Relaxed structures: Ta4W5

In Ta4W5, every W atom was replaced by Nb or Mo. Each began in the structure of Ta4W5, and the atoms and the lattice relaxed within its symmetry.

Ta4W5 (P-3m1), relaxed in AM05 (VASP):
{"group": "P-3m1", "cell": {"a": 4.52, "c": 8.32}, "sites": [["Ta", "2c", 0, 0, 0.3304], ["Ta", "2d", "1/3", "2/3", 0.1109], ["W", "1a", 0, 0, 0], ["W", "2d", "1/3", "2/3", 0.4502], ["W", "2d", "1/3", "2/3", 0.774]]}

Ta4Mo5 (P-3m1), relaxed in PBEsol (our DFT code):
{"group": "P-3m1", "cell": {"a": 4.496, "c": 8.337}, "sites": [["Mo", "1a", 0, 0, 0], ["Mo", "2d", "1/3", "2/3", 0.4519], ["Mo", "2d", "1/3", "2/3", 0.7731], ["Ta", "2c", 0, 0, 0.329], ["Ta", "2d", "1/3", "2/3", 0.1109]]}

Ta4Mo5 (P-3m1), relaxed in AM05 (VASP):
{"group": "P-3m1", "cell": {"a": 4.491, "c": 8.327}, "sites": [["Mo", "1a", 0, 0, 0], ["Mo", "2d", "1/3", "2/3", 0.4518], ["Mo", "2d", "1/3", "2/3", 0.7732], ["Ta", "2c", 0, 0, 0.3291], ["Ta", "2d", "1/3", "2/3", 0.1109]]}

Ta4Nb5 (P-3m1), held on the lattice of Ta4W5, relaxed in r2SCAN (our DFT code):
{"group": "P-3m1", "cell": {"a": 4.559, "c": 8.355}, "sites": [["Nb", "1a", 0, 0, 0], ["Nb", "2d", "1/3", "2/3", 0.4484], ["Nb", "2d", "1/3", "2/3", 0.779], ["Ta", "2c", 0, 0, 0.3316], ["Ta", "2d", "1/3", "2/3", 0.1133]]}

Ta4Nb5 (P-3m1), held on the lattice of Ta4W5, relaxed in PBEsol (our DFT code):
{"group": "P-3m1", "cell": {"a": 4.524, "c": 8.335}, "sites": [["Nb", "1a", 0, 0, 0], ["Nb", "2d", "1/3", "2/3", 0.4479], ["Nb", "2d", "1/3", "2/3", 0.7786], ["Ta", "2c", 0, 0, 0.3317], ["Ta", "2d", "1/3", "2/3", 0.1125]]}
